Relaxed structures: P21/m TiS3(10-1) on F-43m GaP(110)

2 cells of TiS3(10-1) on 3 of GaP(110), with [010] along [1-1-2]; the film is strained by −1.4% and −2.2% in the plane and +1.6% along its normal. The learned potential PET-MAD placed the film on the substrate, for up to three pairs of terminations. DFT then relaxed up to 6 Å on each side of the interface, with the rest of the substrate held and the rest of the film rigid, and the same atoms of each slab alone.

The interface (30 Ga, 30 P, 60 S and 20 Ti atoms), relaxed in r2SCAN+rVV10:
140
Lattice="3.8427 5.4344 0 -7.6854 5.4344 0 0 0 56" pbc="T T F"
P -0.006 1.202 7.618
P -3.849 6.637 7.618
P -0.006 6.637 7.618
Ga -1.927 2.338 8.218
Ga -5.77 7.773 8.218
Ga -1.927 7.773 8.218
Ga 0 0.001 9.668
Ga -3.843 5.435 9.668
Ga -0.001 5.435 9.668
P -5.766 4.078 9.754
P -1.923 4.078 9.754
P 1.919 4.078 9.754
P -0.001 1.336 11.645
P -3.843 6.77 11.645
P -0.001 6.77 11.645
Ga -1.92 2.704 11.682
Ga -5.763 8.138 11.682
Ga -1.92 8.138 11.682
Ga 0 0 13.581
P -5.764 4.076 13.581
P -1.921 4.076 13.581
P 1.921 4.076 13.581
Ga -3.843 5.434 13.581
Ga 0 5.434 13.581
P 0 1.359 15.502
Ga -1.921 2.717 15.502
Ga 1.921 2.717 15.502
P -3.843 6.793 15.502
P 0 6.793 15.502
Ga -1.921 8.152 15.502
Ga 0 0 17.424
P -5.764 4.076 17.424
P -1.921 4.076 17.424
P 1.921 4.076 17.424
Ga -3.843 5.434 17.424
Ga 0 5.434 17.424
P 0 1.359 19.345
Ga -1.921 2.717 19.345
Ga 1.921 2.717 19.345
P -3.843 6.793 19.345
P 0 6.793 19.345
Ga -1.921 8.152 19.345
P -5.767 4.081 21.242
P -1.924 4.096 21.227
P 1.932 4.085 21.286
Ga -7.674 5.448 21.287
Ga -3.854 5.439 21.268
Ga 0.006 5.436 21.271
Ga -1.928 2.696 23.091
P 0.009 1.391 23.218
P -3.833 6.81 23.203
P -0.011 6.816 23.179
Ga -5.748 8.142 23.203
Ga -1.923 8.193 23.175
P -1.907 4.107 24.931
Ga -3.932 5.225 24.926
P 1.985 4.168 25.065
Ga -7.561 5.445 25.116
Ga 0.022 5.452 25.074
P -1.966 9.384 25.142
S -2.066 2.928 26.634
S 2.087 3.352 27.015
S 0.226 0.695 27.335
S -0.225 5.638 27.299
S -4.135 5.998 27.553
S -1.928 8.459 27.727
Ti -0.155 3.172 28.15
Ti 1.902 5.653 28.46
Ti -5.728 4.975 29.199
S -3.264 5.239 29.253
Ti -3.726 7.688 29.325
S -1.806 2.167 29.549
S -1.401 8.036 29.695
S 0.328 4.658 29.871
S -6.058 7.286 29.879
S -4.153 9.957 29.981
S -5.523 4.858 31.857
S -3.61 7.525 31.887
S -0.61 1.364 32.294
S 1.312 4.081 32.294
S -2.353 4.588 32.295
S -0.431 7.305 32.295
Ti -5.889 7.127 32.625
Ti -3.968 9.844 32.625
Ti -4.101 3.796 33.832
Ti -2.18 6.513 33.832
S 0.052 0.903 34.161
S 1.974 3.62 34.161
S -1.694 4.122 34.164
S 0.228 6.839 34.164
S -4.447 6.093 34.573
S -2.526 8.81 34.573
S -3.926 3.683 36.519
S -2.004 6.4 36.519
S -0.733 3.443 36.93
S -6.676 5.653 36.929
S 1.188 6.16 36.93
S -4.754 8.37 36.929
Ti -4.27 5.982 37.26
Ti -2.348 8.699 37.26
Ti -2.482 2.651 38.467
Ti -0.56 5.368 38.467
S -0.074 2.977 38.799
S -6.014 5.192 38.796
S 1.847 5.694 38.799
S -4.092 7.909 38.796
S -2.828 4.947 39.208
S -0.907 7.665 39.208
S -2.306 2.538 41.154
S -0.385 5.255 41.154
S 0.886 2.298 41.565
S -5.056 4.508 41.564
S 2.808 5.015 41.565
S -3.135 7.225 41.564
Ti -2.65 4.837 41.895
Ti -0.729 7.554 41.895
Ti -0.862 1.506 43.102
Ti 1.059 4.223 43.102
S -4.394 4.047 43.431
S -2.473 6.764 43.431
S -6.14 7.266 43.434
S -4.219 9.984 43.434
S -1.208 3.802 43.843
S 0.713 6.52 43.843
S -0.696 1.393 45.715
S 1.225 4.111 45.715
S -3.454 3.344 46.22
S -1.532 6.061 46.22
S -5.059 6.526 46.229
S -3.138 9.244 46.229
Ti -1.034 3.671 46.528
Ti 0.887 6.388 46.528
Ti -7.031 5.876 47.56
Ti -5.11 8.593 47.56
S -2.767 2.858 48.08
S -0.845 5.575 48.08
S -4.663 6.237 48.227
S -2.742 8.954 48.227
S 0.415 2.651 48.437
S 2.336 5.368 48.437

The strained slab of P21/m TiS3(10-1) alone (60 S and 20 Ti atoms), relaxed in r2SCAN+rVV10:
80
Lattice="3.8427 5.4344 0 -7.6854 5.4344 0 0 0 34.56" pbc="T T F"
S -7.127 6.007 6.692
S -5.206 8.725 6.69
S -2.063 2.423 6.903
S -0.145 5.142 6.909
S -3.967 5.809 7.058
S -2.045 8.526 7.058
Ti 0.317 2.779 7.562
Ti 2.238 5.495 7.562
Ti -5.682 4.985 8.62
Ti -3.761 7.703 8.62
S -1.667 2.147 8.894
S 0.257 4.862 8.898
S -3.259 5.312 8.906
S -1.338 8.029 8.906
S -6.033 7.271 9.433
S -4.111 9.988 9.433
S -5.504 4.858 11.307
S -3.583 7.575 11.307
S -0.593 1.396 11.706
S 1.329 4.113 11.706
S -2.335 4.621 11.706
S -0.414 7.338 11.706
Ti -5.872 7.159 12.036
Ti -3.951 9.876 12.036
Ti -4.084 3.828 13.243
Ti -2.163 6.545 13.243
S 0.07 0.935 13.572
S 1.991 3.652 13.572
S -1.676 4.154 13.575
S 0.245 6.872 13.575
S -4.43 6.125 13.985
S -2.509 8.842 13.985
S -3.908 3.715 15.931
S -1.987 6.433 15.931
S -0.716 3.476 16.341
S -6.659 5.686 16.341
S 1.205 6.193 16.341
S -4.737 8.403 16.341
Ti -4.253 6.014 16.671
Ti -2.331 8.731 16.671
Ti -2.465 2.683 17.878
Ti -0.543 5.4 17.878
S -0.057 3.009 18.21
S -5.997 5.224 18.207
S 1.864 5.727 18.21
S -4.075 7.942 18.207
S -2.811 4.98 18.619
S -0.889 7.697 18.619
S -2.289 2.57 20.566
S -0.368 5.288 20.566
S 0.903 2.33 20.976
S -5.039 4.541 20.976
S 2.825 5.048 20.976
S -3.118 7.258 20.976
Ti -2.633 4.869 21.306
Ti -0.712 7.586 21.306
Ti -0.845 1.538 22.513
Ti 1.076 4.255 22.513
S -4.377 4.079 22.842
S -2.456 6.797 22.842
S -6.123 7.299 22.845
S -4.202 10.016 22.845
S -1.191 3.835 23.254
S 0.73 6.552 23.254
S -0.679 1.426 25.126
S 1.242 4.143 25.126
S -3.437 3.377 25.631
S -1.515 6.094 25.631
S -5.042 6.559 25.64
S -3.121 9.276 25.64
Ti -1.017 3.703 25.939
Ti 0.904 6.421 25.939
Ti -7.014 5.908 26.971
Ti -5.092 8.625 26.971
S -2.749 2.891 27.491
S -0.828 5.608 27.491
S -4.646 6.27 27.639
S -2.725 8.987 27.639
S 0.432 2.683 27.849
S 2.353 5.401 27.849
